Relaxed crystal structures

U4Ir7Ge6 (Im-3m), relaxed in r2SCAN:
{"group": "Im-3m", "cell": {"a": 8.425}, "sites": [["U", "8c", 0.25, 0.25, 0.25], ["Ir", "2a", 0, 0, 0], ["Ir", "12d", 0.25, 0, 0.5], ["Ge", "12e", 0.3166, 0, 0]]}

Np2IrZnGe2 (Pmc21), relaxed in r2SCAN:
{"group": "Pmc2_1", "cell": {"a": 4.32, "b": 7.412, "c": 7.649}, "sites": [["Np", "2a", 0, 0.0314, 0], ["Np", "2b", 0.5, 0.4801, 0.0008], ["Ir", "2a", 0, 0.3254, 0.758], ["Zn", "2b", 0.5, 0.1639, 0.2968], ["Ge", "2a", 0, 0.336, 0.2652], ["Ge", "2b", 0.5, 0.1629, 0.7061]]}

RhIr5 (Cmmm), relaxed in r2SCAN:
{"group": "Cmmm", "cell": {"a": 3.836, "b": 11.511, "c": 3.836}, "sites": [["Rh", "2a", 0, 0, 0], ["Ir", "2c", 0.5, 0, 0.5], ["Ir", "4i", 0, 0.3317, 0], ["Ir", "4j", 0, 0.1666, 0.5]]}

FeIr5 (Cmmm), relaxed in revTPSS:
{"group": "Cmmm", "cell": {"a": 3.794, "b": 11.359, "c": 3.787}, "sites": [["Fe", "2a", 0, 0, 0], ["Ir", "2c", 0.5, 0, 0.5], ["Ir", "4i", 0, 0.3344, 0], ["Ir", "4j", 0, 0.1646, 0.5]]}

FeIr5 (C2/m), relaxed in revTPSS:
{"group": "C2/m", "cell": {"a": 4.647, "b": 8.037, "c": 4.639, "beta": 109.42}, "sites": [["Fe", "2a", 0, 0, 0], ["Ir", "4g", 0, 0.3333, 0], ["Ir", "2d", 0, 0.5, 0.5], ["Ir", "4h", 0, 0.1646, 0.5]]}
